Relaxed structures from a DFT study of these cases:
- a 2-atom W cluster on hydroxylated α-Al2O3(0001), with 15.3 bridging OH per nm²
- a single W adatom on hydroxylated α-Al2O3(0001), with 15.3 bridging OH per nm²
- a 3-atom W cluster on hydroxylated α-Al2O3(0001), with 15.3 bridging OH per nm²
- a 4-atom W cluster on hydroxylated α-Al2O3(0001), with 15.3 bridging OH per nm²
- a 5-atom W cluster on hydroxylated α-Al2O3(0001), with 15.3 bridging OH per nm²
- a 6-atom W cluster on hydroxylated α-Al2O3(0001), with 15.3 bridging OH per nm²

They can include metastable forms and reference structures, such as a clean host or a free molecule. Learned potentials proposed many of the starting structures, and made any amorphous part.

A slab (Al49H21O84W, net moment 4 μB), relaxed in r2SCAN+rVV10 with the first 35 atoms held:
155
Lattice="12.5758 0 0 -6.2879 10.891 0 0 0 26" pbc="T T F"
Al 0.001 0 2
Al 8.085 1.556 2
Al 3.594 3.112 2
Al -0.897 4.668 2
Al 7.187 6.224 2
Al 2.696 7.78 2
Al -1.796 9.336 2
O 11.002 0.59 2.137
O 1.299 1.069 2.137
O 3.871 1.453 2.137
O 6.511 2.146 2.137
O 9.383 2.625 2.137
O -0.621 3.009 2.137
O 2.019 3.702 2.137
O 4.892 4.181 2.137
O 7.464 4.565 2.137
O -2.472 5.258 2.137
O 0.401 5.737 2.137
O 2.972 6.121 2.137
O 5.612 6.814 2.137
O -4.091 7.293 2.137
O -1.519 7.677 2.137
O 1.121 8.369 2.137
O 3.994 8.848 2.137
O 6.565 9.233 2.137
O -3.37 9.925 2.137
O -0.498 10.404 2.137
O 2.074 10.788 2.137
Al 5.39 1.038 3.002
Al 0.899 2.594 3.002
Al 8.984 4.149 3.002
Al 4.492 5.705 3.002
Al 0.001 7.261 3.002
Al -4.49 8.817 3.002
Al 3.594 10.373 3.002
Al 2.694 0.52 3.277
Al 10.78 2.075 3.278
Al 6.289 3.632 3.279
Al 1.798 5.187 3.278
Al -2.694 6.741 3.279
Al 5.39 8.298 3.279
Al 0.901 9.854 3.277
O 4.276 0.064 4.28
O 6.787 0.558 4.278
O 9.596 0.932 4.277
O -0.218 1.621 4.275
O 2.299 2.115 4.277
O 5.102 2.486 4.28
O 7.869 3.176 4.279
O 10.381 3.672 4.276
O 0.613 4.045 4.276
O 3.378 4.732 4.277
O 5.891 5.226 4.278
O 8.698 5.601 4.278
O -1.113 6.289 4.278
O 1.4 6.783 4.276
O 4.208 7.155 4.277
O 6.973 7.844 4.28
O -3.092 8.344 4.281
O -0.282 8.714 4.278
O 2.48 9.399 4.279
O 4.993 9.894 4.275
O -4.772 10.268 4.282
Al -1.791 9.335 5.14
Al 6.284 10.89 5.15
Al 8.087 1.555 5.154
Al 3.592 3.114 5.154
Al -0.899 4.667 5.154
Al 7.188 6.223 5.156
Al 2.699 7.776 5.155
Al 5.392 1.039 5.605
Al 0.891 2.603 5.603
Al 8.98 4.149 5.611
Al 4.492 5.704 5.612
Al 0.005 7.256 5.608
Al -4.493 8.818 5.615
Al 3.589 10.37 5.611
O 1.097 0.968 6.448
O 8.36 0.119 6.464
O 11.182 0.474 6.466
O 3.87 1.657 6.474
O 6.696 2.033 6.463
O 9.197 2.518 6.464
O -0.623 3.233 6.462
O 2.207 3.586 6.461
O 4.705 4.068 6.466
O 7.465 4.789 6.466
O -2.29 5.144 6.467
O 0.215 5.63 6.464
O 2.974 6.342 6.463
O 5.798 6.699 6.469
O 8.302 7.191 6.469
O -1.524 7.895 6.452
O 1.307 8.254 6.466
O 3.811 8.741 6.466
O 6.567 9.457 6.465
O -3.178 9.828 6.49
O -0.688 10.3 6.477
Al 2.651 0.537 7.355
Al 10.78 2.072 7.392
Al 6.295 3.628 7.396
Al 1.801 5.182 7.393
Al -2.696 6.732 7.397
Al 5.393 8.294 7.396
Al 0.915 9.847 7.401
Al 12.547 0.016 7.723
Al 8.067 1.574 7.724
Al 3.578 3.131 7.729
Al -0.918 4.685 7.724
Al 7.164 6.241 7.73
Al 2.678 7.795 7.725
Al -1.793 9.313 7.691
O 6.921 0.448 8.588
H 4.933 0.628 8.553
O 9.605 1.095 8.565
O -0.423 1.541 8.619
O 2.442 1.991 8.57
H 0.327 2.159 8.642
O 5.121 2.641 8.556
O 7.664 3.094 8.625
O -2.047 3.554 8.606
O 0.622 4.209 8.567
O 3.17 4.647 8.627
O 6.034 5.107 8.603
O 8.706 5.776 8.575
O -1.323 6.209 8.62
O 1.548 6.664 8.604
O 4.218 7.321 8.569
O 6.765 7.764 8.628
O -2.935 8.242 8.607
O -0.264 8.868 8.556
O 2.277 9.318 8.625
O 5.148 9.776 8.615
O -4.752 10.455 8.561
O 4.178 0.002 8.686
H 8.418 3.706 8.659
H 3.923 5.261 8.662
H -0.571 6.824 8.657
H 7.519 8.376 8.664
H 3.025 9.937 8.663
H -1.671 3.279 9.445
H 1.921 6.394 9.447
H 7.201 0.202 9.474
H 9.768 1.331 9.478
H 2.652 1.782 9.494
H 5.274 2.809 9.488
H 0.787 4.458 9.476
H 6.39 4.827 9.45
H 8.873 6.022 9.485
H 4.379 7.574 9.478
H -2.585 7.991 9.47
H -0.136 9.07 9.488
H 5.533 9.502 9.451
H -4.631 10.715 9.487
W -2.284 10.766 10.751

A slab (Al49H21O84W, net moment 4 μB), relaxed in r2SCAN+rVV10 with the first 35 atoms held:
155
Lattice="12.5758 0 0 -6.2879 10.891 0 0 0 26" pbc="T T F"
Al 0.001 0 2
Al 8.085 1.556 2
Al 3.594 3.112 2
Al -0.897 4.668 2
Al 7.187 6.224 2
Al 2.696 7.78 2
Al -1.796 9.336 2
O 11.002 0.59 2.137
O 1.299 1.069 2.137
O 3.871 1.453 2.137
O 6.511 2.146 2.137
O 9.383 2.625 2.137
O -0.621 3.009 2.137
O 2.019 3.702 2.137
O 4.892 4.181 2.137
O 7.464 4.565 2.137
O -2.472 5.258 2.137
O 0.401 5.737 2.137
O 2.972 6.121 2.137
O 5.612 6.814 2.137
O -4.091 7.293 2.137
O -1.519 7.677 2.137
O 1.121 8.369 2.137
O 3.994 8.848 2.137
O 6.565 9.233 2.137
O -3.37 9.925 2.137
O -0.498 10.404 2.137
O 2.074 10.788 2.137
Al 5.39 1.038 3.002
Al 0.899 2.594 3.002
Al 8.984 4.149 3.002
Al 4.492 5.705 3.002
Al 0.001 7.261 3.002
Al -4.49 8.817 3.002
Al 3.594 10.373 3.002
Al 2.696 0.519 3.281
Al 10.779 2.073 3.281
Al 6.289 3.63 3.282
Al 1.8 5.187 3.28
Al -2.695 6.744 3.279
Al 5.39 8.299 3.281
Al 0.899 9.855 3.282
O 4.276 0.065 4.279
O 6.789 0.558 4.279
O 9.597 0.934 4.279
O -0.216 1.622 4.28
O 2.298 2.115 4.278
O 5.108 2.488 4.278
O 7.87 3.178 4.282
O 10.382 3.675 4.282
O 0.617 4.046 4.279
O 3.378 4.732 4.28
O 5.891 5.226 4.276
O 8.702 5.6 4.283
O -1.114 6.288 4.281
O 1.397 6.781 4.28
O 4.207 7.155 4.278
O 6.968 7.846 4.276
O -3.091 8.338 4.278
O -0.286 8.709 4.281
O 2.478 9.4 4.28
O 4.991 9.895 4.277
O -4.776 10.268 4.278
Al -0.893 4.668 5.138
Al 7.182 6.223 5.149
Al 12.574 0 5.153
Al 8.086 1.555 5.155
Al 3.598 3.109 5.154
Al 2.697 7.778 5.153
Al -1.797 9.337 5.153
Al 5.39 1.036 5.615
Al 0.903 2.589 5.611
Al 8.981 4.151 5.617
Al 4.487 5.703 5.614
Al 0.003 7.263 5.607
Al -4.499 8.826 5.606
Al 3.59 10.372 5.613
O 8.284 7.19 6.448
O 8.362 0.122 6.466
O 11.185 0.477 6.467
O 1.114 0.961 6.465
O 3.87 1.674 6.463
O 6.697 2.033 6.469
O 9.2 2.523 6.47
O -0.627 3.227 6.453
O 2.205 3.589 6.465
O 4.709 4.073 6.466
O 7.464 4.789 6.465
O -2.278 5.16 6.488
O 0.209 5.632 6.477
O 2.968 6.343 6.464
O 5.794 6.698 6.466
O -1.521 7.881 6.473
O 1.307 8.258 6.464
O 3.808 8.741 6.465
O 6.561 9.457 6.461
O -3.182 9.811 6.461
O -0.683 10.29 6.467
Al 2.699 0.515 7.392
Al 10.778 2.063 7.396
Al 6.291 3.627 7.395
Al 1.813 5.18 7.401
Al -2.738 6.761 7.353
Al 5.391 8.296 7.391
Al 0.905 9.851 7.395
Al 12.556 0.018 7.725
Al 8.062 1.574 7.73
Al 3.576 3.129 7.727
Al -0.895 4.645 7.689
Al 7.158 6.239 7.725
Al 2.678 7.798 7.725
Al -1.813 9.354 7.731
O 6.932 0.44 8.604
O 9.604 1.108 8.575
O -0.425 1.541 8.621
O 2.445 1.998 8.603
O 5.115 2.653 8.569
O 7.662 3.096 8.629
O -2.038 3.575 8.607
O 0.632 4.201 8.557
O 3.174 4.652 8.624
O 6.045 5.109 8.614
O 8.723 5.787 8.56
O 1.53 6.673 8.588
H -0.457 6.852 8.553
O 4.216 7.319 8.565
O 6.763 7.764 8.618
O -2.949 8.214 8.57
H 7.513 8.383 8.641
O -0.271 8.864 8.558
O 2.274 9.317 8.626
O 5.137 9.779 8.604
O -4.767 10.431 8.566
O -2.221 10.871 8.628
H 4.82 0.595 8.661
H 0.327 2.155 8.657
H 8.414 3.71 8.665
H 3.922 5.271 8.66
O -1.213 6.226 8.684
H 3.027 9.93 8.659
H 5.504 9.505 9.448
H 7.283 0.162 9.453
H 9.773 1.35 9.485
H 2.804 1.731 9.452
H 5.283 2.895 9.479
H -1.689 3.324 9.469
H 0.754 4.408 9.489
H 6.421 4.838 9.455
H 8.853 6.037 9.487
H 1.799 6.431 9.478
H 4.384 7.542 9.48
H -2.743 7.997 9.493
H -0.116 9.027 9.489
H -4.594 10.663 9.478
W -1.399 6.101 10.746

A slab (Al49H21O84W, net moment 4 μB), relaxed in PBEsol with the first 35 atoms held:
155
Lattice="12.5758 0 0 -6.2879 10.891 0 0 0 26" pbc="T T F"
Al 0.001 0 2
Al 8.085 1.556 2
Al 3.594 3.112 2
Al -0.897 4.668 2
Al 7.187 6.224 2
Al 2.696 7.78 2
Al -1.796 9.336 2
O 11.002 0.59 2.137
O 1.299 1.069 2.137
O 3.871 1.453 2.137
O 6.511 2.146 2.137
O 9.383 2.625 2.137
O -0.621 3.009 2.137
O 2.019 3.702 2.137
O 4.892 4.181 2.137
O 7.464 4.565 2.137
O -2.472 5.258 2.137
O 0.401 5.737 2.137
O 2.972 6.121 2.137
O 5.612 6.814 2.137
O -4.091 7.293 2.137
O -1.519 7.677 2.137
O 1.121 8.369 2.137
O 3.994 8.848 2.137
O 6.565 9.233 2.137
O -3.37 9.925 2.137
O -0.498 10.404 2.137
O 2.074 10.788 2.137
Al 5.39 1.038 3.002
Al 0.899 2.594 3.002
Al 8.984 4.149 3.002
Al 4.492 5.705 3.002
Al 0.001 7.261 3.002
Al -4.49 8.817 3.002
Al 3.594 10.373 3.002
Al 2.696 0.52 3.293
Al 10.779 2.073 3.293
Al 6.289 3.63 3.294
Al 1.8 5.187 3.292
Al -2.696 6.744 3.291
Al 5.39 8.299 3.292
Al 0.899 9.855 3.294
O 4.275 0.067 4.289
O 6.787 0.556 4.289
O 9.6 0.934 4.288
O -0.217 1.624 4.289
O 2.296 2.114 4.287
O 5.11 2.488 4.288
O 7.869 3.18 4.292
O 10.38 3.673 4.291
O 0.619 4.046 4.288
O 3.376 4.734 4.29
O 5.888 5.224 4.286
O 8.704 5.6 4.293
O -1.115 6.29 4.289
O 1.396 6.779 4.289
O 4.209 7.155 4.288
O 6.966 7.847 4.286
O -3.093 8.336 4.288
O -0.284 8.71 4.291
O 2.477 9.402 4.289
O 4.989 9.893 4.286
O -4.774 10.269 4.287
Al -0.893 4.668 5.148
Al 12.574 0 5.166
Al 8.086 1.555 5.168
Al 3.598 3.109 5.168
Al 7.181 6.222 5.163
Al 2.697 7.778 5.166
Al -1.798 9.336 5.167
Al 5.388 1.035 5.627
Al 0.902 2.588 5.623
Al 8.98 4.151 5.629
Al 4.486 5.703 5.627
Al 0.002 7.263 5.619
Al -4.5 8.827 5.618
Al 3.589 10.372 5.625
O 8.361 0.123 6.483
O 11.184 0.477 6.486
O 1.113 0.961 6.482
O 3.869 1.676 6.481
O 6.696 2.032 6.488
O 9.2 2.522 6.489
O -0.63 3.227 6.469
O 2.203 3.589 6.487
O 4.707 4.073 6.484
O 7.462 4.791 6.483
O -2.276 5.162 6.504
O 0.209 5.631 6.496
O 2.966 6.344 6.483
O 5.793 6.697 6.486
O 8.28 7.19 6.465
O -1.522 7.881 6.49
O 1.307 8.258 6.482
O 3.808 8.741 6.482
O 6.56 9.458 6.478
O -3.183 9.81 6.481
O -0.684 10.289 6.486
Al 2.699 0.515 7.412
Al 10.777 2.062 7.419
Al 6.29 3.628 7.415
Al 1.811 5.181 7.426
Al -2.742 6.763 7.371
Al 5.391 8.296 7.41
Al 0.904 9.852 7.415
Al -0.896 4.643 7.711
Al 12.554 0.02 7.752
Al 8.058 1.575 7.757
Al 3.572 3.131 7.755
Al 7.157 6.241 7.756
Al 2.677 7.801 7.75
Al -1.817 9.353 7.761
O 6.924 0.435 8.639
O 9.605 1.092 8.604
O 2.439 1.993 8.639
O 5.117 2.639 8.598
O -2.051 3.576 8.636
O 0.63 4.188 8.592
O 8.73 5.771 8.584
O 1.515 6.676 8.617
H -0.425 6.879 8.587
O 4.217 7.302 8.593
O -2.961 8.209 8.603
O -0.267 8.844 8.581
O 5.132 9.774 8.64
O -4.765 10.417 8.594
H 4.838 0.612 8.68
O -0.423 1.55 8.653
H 0.339 2.176 8.68
O 7.665 3.106 8.66
H 8.432 3.728 8.677
O 3.177 4.663 8.656
O 6.04 5.104 8.652
H 3.935 5.294 8.679
O -1.198 6.237 8.715
O 6.766 7.775 8.65
H 7.532 8.398 8.661
O 2.278 9.327 8.658
H 3.045 9.948 8.678
O -2.216 10.88 8.66
H 7.33 0.118 9.463
H 9.777 1.374 9.513
H 2.859 1.689 9.461
H 5.284 2.924 9.507
H -1.666 3.325 9.495
H 0.71 4.453 9.527
H 6.477 4.795 9.464
H 8.901 6.028 9.521
H 1.816 6.406 9.501
H 4.386 7.567 9.507
H -2.711 7.945 9.522
H -0.116 9.022 9.521
H 5.559 9.462 9.455
H -4.592 10.689 9.505
W -1.426 6.099 10.734

A slab (Al49H21O84W, net moment 4 μB), relaxed in rev-vdW-DF2 with the first 35 atoms held:
155
Lattice="12.5758 0 0 -6.2879 10.891 0 0 0 26" pbc="T T F"
Al 0.001 0 2
Al 8.085 1.556 2
Al 3.594 3.112 2
Al -0.897 4.668 2
Al 7.187 6.224 2
Al 2.696 7.78 2
Al -1.796 9.336 2
O 11.002 0.59 2.137
O 1.299 1.069 2.137
O 3.871 1.453 2.137
O 6.511 2.146 2.137
O 9.383 2.625 2.137
O -0.621 3.009 2.137
O 2.019 3.702 2.137
O 4.892 4.181 2.137
O 7.464 4.565 2.137
O -2.472 5.258 2.137
O 0.401 5.737 2.137
O 2.972 6.121 2.137
O 5.612 6.814 2.137
O -4.091 7.293 2.137
O -1.519 7.677 2.137
O 1.121 8.369 2.137
O 3.994 8.848 2.137
O 6.565 9.233 2.137
O -3.37 9.925 2.137
O -0.498 10.404 2.137
O 2.074 10.788 2.137
Al 5.39 1.038 3.002
Al 0.899 2.594 3.002
Al 8.984 4.149 3.002
Al 4.492 5.705 3.002
Al 0.001 7.261 3.002
Al -4.49 8.817 3.002
Al 3.594 10.373 3.002
Al 2.696 0.52 3.3
Al 10.779 2.073 3.301
Al 6.289 3.63 3.302
Al 1.8 5.187 3.3
Al -2.695 6.744 3.299
Al 5.39 8.299 3.3
Al 0.899 9.855 3.302
O 4.274 0.066 4.299
O 6.789 0.556 4.299
O 9.599 0.935 4.298
O -0.217 1.623 4.299
O 2.298 2.113 4.297
O 5.109 2.489 4.298
O 7.868 3.179 4.301
O 10.382 3.672 4.301
O 0.619 4.048 4.298
O 3.376 4.733 4.3
O 5.89 5.223 4.296
O 8.704 5.602 4.303
O -1.116 6.289 4.3
O 1.397 6.778 4.3
O 4.208 7.156 4.297
O 6.966 7.846 4.295
O -3.091 8.336 4.297
O -0.284 8.711 4.301
O 2.477 9.401 4.299
O 4.991 9.893 4.296
O -4.774 10.27 4.297
Al 12.574 0 5.181
Al 8.086 1.555 5.183
Al 3.598 3.109 5.182
Al -0.893 4.667 5.165
Al 7.181 6.223 5.176
Al 2.698 7.778 5.18
Al -1.797 9.336 5.181
Al 5.389 1.035 5.644
Al 0.902 2.589 5.64
Al 8.98 4.151 5.646
Al 4.487 5.703 5.643
Al 0.003 7.263 5.637
Al -4.5 8.827 5.634
Al 3.59 10.372 5.642
O 8.361 0.121 6.505
O 11.184 0.479 6.506
O 1.116 0.961 6.504
O 3.869 1.673 6.502
O 6.696 2.034 6.508
O 9.202 2.522 6.509
O -0.629 3.226 6.492
O 2.204 3.59 6.505
O 4.71 4.073 6.505
O 7.462 4.788 6.504
O -2.278 5.163 6.527
O 0.211 5.633 6.519
O 2.967 6.342 6.503
O 5.792 6.699 6.506
O 8.284 7.19 6.486
O -1.521 7.879 6.513
O 1.307 8.259 6.502
O 3.81 8.741 6.503
O 6.56 9.456 6.5
O -3.183 9.812 6.5
O -0.682 10.289 6.506
Al 2.7 0.514 7.44
Al 10.778 2.063 7.446
Al 6.292 3.627 7.442
Al -2.74 6.761 7.398
Al 5.392 8.296 7.438
Al 0.906 9.851 7.442
Al 1.813 5.18 7.45
Al -0.896 4.646 7.742
Al 12.556 0.019 7.779
Al 8.06 1.575 7.784
Al 3.575 3.13 7.78
Al 7.158 6.24 7.78
Al 2.678 7.8 7.777
Al -1.814 9.354 7.784
O 9.606 1.094 8.634
O 5.118 2.639 8.628
O 0.633 4.187 8.617
O 8.728 5.772 8.613
O 1.519 6.676 8.647
H -0.432 6.866 8.631
O 4.218 7.304 8.623
O -2.958 8.213 8.63
O -0.267 8.849 8.614
O -4.764 10.417 8.624
O 6.921 0.44 8.665
H 4.836 0.607 8.723
O -0.421 1.547 8.684
O 2.435 1.998 8.665
H 0.34 2.17 8.72
O 7.668 3.103 8.69
O -2.053 3.578 8.661
H 8.431 3.723 8.72
O 3.179 4.658 8.687
O 6.035 5.11 8.677
H 3.936 5.285 8.722
O 6.768 7.771 8.681
H 7.529 8.396 8.703
O 2.28 9.323 8.689
O 5.127 9.78 8.665
H 3.043 9.943 8.72
O -2.215 10.876 8.69
O -1.2 6.23 8.762
H 7.286 0.153 9.517
H 2.81 1.723 9.516
H 5.285 2.895 9.546
H -1.709 3.34 9.54
H 6.428 4.83 9.519
H 1.8 6.43 9.544
H 4.385 7.543 9.546
H 5.509 9.498 9.512
H -4.592 10.662 9.544
H 9.776 1.348 9.551
H 0.746 4.412 9.556
H 8.875 6.014 9.552
H -2.73 7.983 9.558
H -0.116 9.02 9.556
W -1.403 6.115 10.821

A slab (Al49H21O84W2), relaxed in r2SCAN+rVV10 with the first 35 atoms held:
156
Lattice="12.5758 0 0 -6.2879 10.891 0 0 0 26" pbc="T T F"
Al 0.001 0 2
Al 8.085 1.556 2
Al 3.594 3.112 2
Al -0.897 4.668 2
Al 7.187 6.224 2
Al 2.696 7.78 2
Al -1.796 9.336 2
O 11.002 0.59 2.137
O 1.299 1.069 2.137
O 3.871 1.453 2.137
O 6.511 2.146 2.137
O 9.383 2.625 2.137
O -0.621 3.009 2.137
O 2.019 3.702 2.137
O 4.892 4.181 2.137
O 7.464 4.565 2.137
O -2.472 5.258 2.137
O 0.401 5.737 2.137
O 2.972 6.121 2.137
O 5.612 6.814 2.137
O -4.091 7.293 2.137
O -1.519 7.677 2.137
O 1.121 8.369 2.137
O 3.994 8.848 2.137
O 6.565 9.233 2.137
O -3.37 9.925 2.137
O -0.498 10.404 2.137
O 2.074 10.788 2.137
Al 5.39 1.038 3.002
Al 0.899 2.594 3.002
Al 8.984 4.149 3.002
Al 4.492 5.705 3.002
Al 0.001 7.261 3.002
Al -4.49 8.817 3.002
Al 3.594 10.373 3.002
Al 2.696 0.521 3.28
Al 10.779 2.076 3.28
Al 6.289 3.631 3.28
Al 1.797 5.187 3.283
Al -2.693 6.741 3.281
Al 5.39 8.297 3.281
Al 0.9 9.854 3.282
O 4.274 0.065 4.28
O 6.79 0.558 4.274
O 9.602 0.93 4.28
O -0.217 1.621 4.278
O 2.297 2.116 4.277
O 5.106 2.489 4.276
O 7.868 3.176 4.276
O 10.382 3.672 4.275
O 0.613 4.045 4.279
O 3.377 4.734 4.28
O 5.89 5.227 4.275
O 8.697 5.602 4.277
O -1.115 6.291 4.282
O 1.398 6.782 4.28
O 4.207 7.157 4.28
O 6.971 7.845 4.28
O -3.092 8.34 4.281
O -0.284 8.711 4.28
O 2.482 9.399 4.281
O 4.996 9.895 4.281
O -4.775 10.267 4.279
Al 0.003 0.004 5.141
Al 8.086 1.552 5.149
Al 7.184 6.22 5.147
Al -1.793 9.337 5.149
Al 3.595 3.111 5.155
Al -0.898 4.667 5.157
Al 2.695 7.777 5.155
Al 5.39 1.04 5.609
Al 0.899 2.602 5.61
Al 8.98 4.149 5.607
Al 4.483 5.702 5.612
Al -0.003 7.26 5.617
Al -4.486 8.816 5.606
Al 3.596 10.372 5.616
O 9.193 2.514 6.448
O 8.365 0.116 6.462
O 11.2 0.469 6.485
O 1.116 0.963 6.462
O 3.874 1.686 6.456
O 6.698 2.025 6.462
O -0.625 3.224 6.46
O 2.206 3.597 6.464
O 4.71 4.076 6.466
O 7.457 4.781 6.456
O -2.29 5.148 6.457
O 0.207 5.631 6.473
O 2.971 6.348 6.468
O 5.792 6.694 6.468
O 8.291 7.187 6.47
O -1.53 7.907 6.472
O 1.305 8.257 6.469
O 3.815 8.747 6.474
O 6.572 9.439 6.468
O -3.193 9.821 6.477
O -0.678 10.298 6.458
Al 2.713 0.555 7.396
Al 10.762 2.082 7.372
Al 6.293 3.609 7.388
Al 1.794 5.188 7.403
Al -2.702 6.741 7.374
Al 5.391 8.285 7.384
Al 0.905 9.85 7.393
Al 8.073 1.562 7.722
Al 3.582 3.151 7.731
Al -0.931 4.692 7.74
Al 7.149 6.201 7.717
Al 2.674 7.799 7.73
Al -1.804 9.374 7.712
Al -6.256 10.869 7.694
O 8.708 5.785 8.548
O 4.087 0.005 8.603
O 6.945 0.438 8.606
H 4.834 0.625 8.646
O 9.623 1.105 8.567
O -0.348 1.554 8.608
O 2.43 2.039 8.576
H 0.397 2.193 8.551
O 5.118 2.643 8.559
O 7.67 3.087 8.614
O 10.52 3.548 8.572
H 8.44 3.68 8.635
O 0.615 4.215 8.558
O 3.173 4.666 8.627
O 6.032 5.084 8.606
O -1.35 6.233 8.619
O 1.539 6.674 8.602
O 4.222 7.342 8.575
O 6.754 7.72 8.639
H 7.603 8.18 8.647
O -3.004 8.289 8.616
O -0.287 8.877 8.57
O 2.269 9.318 8.629
O -4.74 10.568 8.646
H 3.918 5.288 8.66
H -0.59 6.839 8.655
O 5.209 9.787 8.66
H 3.002 9.952 8.685
H -4.305 9.748 8.899
H 2.667 1.7 9.443
H 6.4 4.812 9.45
H 5.664 9.412 9.422
H 7.318 0.18 9.453
H 9.743 1.398 9.493
H 5.288 2.857 9.476
H -1.833 3.293 9.493
H 0.764 4.304 9.5
H 8.93 5.869 9.474
H 1.864 6.394 9.459
H 4.363 7.599 9.487
H -2.642 7.989 9.455
H -0.118 9.134 9.477
W -0.657 1.149 10.771
W 10.79 2.461 11.999

A slab (Al49H21O84W2), relaxed in r2SCAN+rVV10 with the first 35 atoms held:
156
Lattice="12.5758 0 0 -6.2879 10.891 0 0 0 26" pbc="T T F"
Al 0.001 0 2
Al 8.085 1.556 2
Al 3.594 3.112 2
Al -0.897 4.668 2
Al 7.187 6.224 2
Al 2.696 7.78 2
Al -1.796 9.336 2
O 11.002 0.59 2.137
O 1.299 1.069 2.137
O 3.871 1.453 2.137
O 6.511 2.146 2.137
O 9.383 2.625 2.137
O -0.621 3.009 2.137
O 2.019 3.702 2.137
O 4.892 4.181 2.137
O 7.464 4.565 2.137
O -2.472 5.258 2.137
O 0.401 5.737 2.137
O 2.972 6.121 2.137
O 5.612 6.814 2.137
O -4.091 7.293 2.137
O -1.519 7.677 2.137
O 1.121 8.369 2.137
O 3.994 8.848 2.137
O 6.565 9.233 2.137
O -3.37 9.925 2.137
O -0.498 10.404 2.137
O 2.074 10.788 2.137
Al 5.39 1.038 3.002
Al 0.899 2.594 3.002
Al 8.984 4.149 3.002
Al 4.492 5.705 3.002
Al 0.001 7.261 3.002
Al -4.49 8.817 3.002
Al 3.594 10.373 3.002
Al 2.695 0.518 3.282
Al 10.782 2.075 3.28
Al 6.288 3.632 3.28
Al 1.797 5.187 3.281
Al -2.694 6.743 3.282
Al 5.391 8.298 3.281
Al 0.898 9.853 3.281
O 4.277 0.065 4.282
O 6.789 0.562 4.281
O 9.598 0.933 4.278
O -0.215 1.62 4.279
O 2.298 2.115 4.275
O 5.109 2.488 4.281
O 7.867 3.175 4.281
O 10.381 3.67 4.278
O 0.613 4.045 4.276
O 3.375 4.734 4.275
O 5.891 5.227 4.275
O 8.697 5.598 4.279
O -1.115 6.289 4.28
O 1.398 6.785 4.276
O 4.206 7.157 4.276
O 6.972 7.844 4.279
O -3.091 8.338 4.279
O -0.284 8.715 4.28
O 2.479 9.402 4.281
O 4.993 9.895 4.277
O -4.773 10.267 4.278
Al 8.088 1.556 5.138
Al 3.591 3.113 5.146
Al -0.896 4.667 5.152
Al 7.186 6.222 5.155
Al 2.695 7.778 5.151
Al -1.797 9.333 5.155
Al -6.282 10.888 5.152
Al 5.385 1.041 5.615
Al 0.896 2.592 5.61
Al 8.983 4.154 5.609
Al 4.486 5.711 5.607
Al -0.005 7.261 5.612
Al -4.491 8.813 5.616
Al 3.598 10.369 5.608
O 4.694 4.075 6.447
O 8.359 0.119 6.462
O 11.188 0.477 6.464
O 1.114 0.963 6.465
O 3.868 1.675 6.464
O 6.696 2.035 6.494
O 9.198 2.518 6.467
O -0.621 3.234 6.46
O 2.199 3.588 6.461
O 7.459 4.774 6.463
O -2.287 5.146 6.466
O 0.214 5.632 6.464
O 2.968 6.346 6.459
O 5.799 6.701 6.458
O 8.299 7.181 6.47
O -1.517 7.904 6.469
O 1.302 8.257 6.469
O 3.806 8.743 6.466
O 6.565 9.454 6.463
O -3.184 9.812 6.469
O -0.68 10.308 6.474
Al 2.695 0.516 7.394
Al 10.8 2.077 7.384
Al 6.255 3.646 7.37
Al 1.798 5.184 7.386
Al -2.693 6.74 7.399
Al 5.394 8.293 7.386
Al 0.896 9.847 7.377
Al 12.557 0.016 7.723
Al 8.095 1.556 7.691
Al 3.562 3.126 7.715
Al -0.916 4.691 7.723
Al 7.163 6.238 7.733
Al 2.674 7.795 7.724
Al -1.819 9.355 7.73
O 9.626 1.098 8.554
O -0.42 1.54 8.622
O 2.444 1.998 8.607
O 5.109 2.678 8.582
O 7.718 3.107 8.637
O -2.053 3.559 8.593
H 8.444 3.767 8.613
O 0.623 4.21 8.562
O 3.17 4.651 8.612
O 6.029 5.105 8.567
H 3.927 5.261 8.636
O 8.708 5.749 8.558
O -1.319 6.208 8.626
O 1.545 6.668 8.605
O 4.216 7.323 8.558
O 6.758 7.762 8.624
O -2.947 8.22 8.603
O -0.27 8.907 8.574
O 2.277 9.33 8.616
O 5.135 9.78 8.601
H 3.054 9.915 8.626
O -4.769 10.431 8.566
O -2.227 10.874 8.629
O 6.992 0.473 8.679
H 4.797 0.613 8.693
H 0.333 2.153 8.658
H -0.565 6.82 8.659
H 7.513 8.374 8.656
H 7.48 0.044 9.392
H 1.918 6.39 9.444
H 5.504 9.496 9.441
H 9.851 1.266 9.468
H 2.821 1.741 9.452
H 5.15 3.049 9.488
H -1.721 3.305 9.457
H 0.796 4.439 9.474
H 6.24 4.864 9.492
H 8.847 5.894 9.495
H 4.41 7.508 9.476
H -2.609 7.943 9.457
H -0.129 9.162 9.486
H -4.594 10.671 9.475
W 7.169 2.605 10.736
W 6.193 3.999 12.009
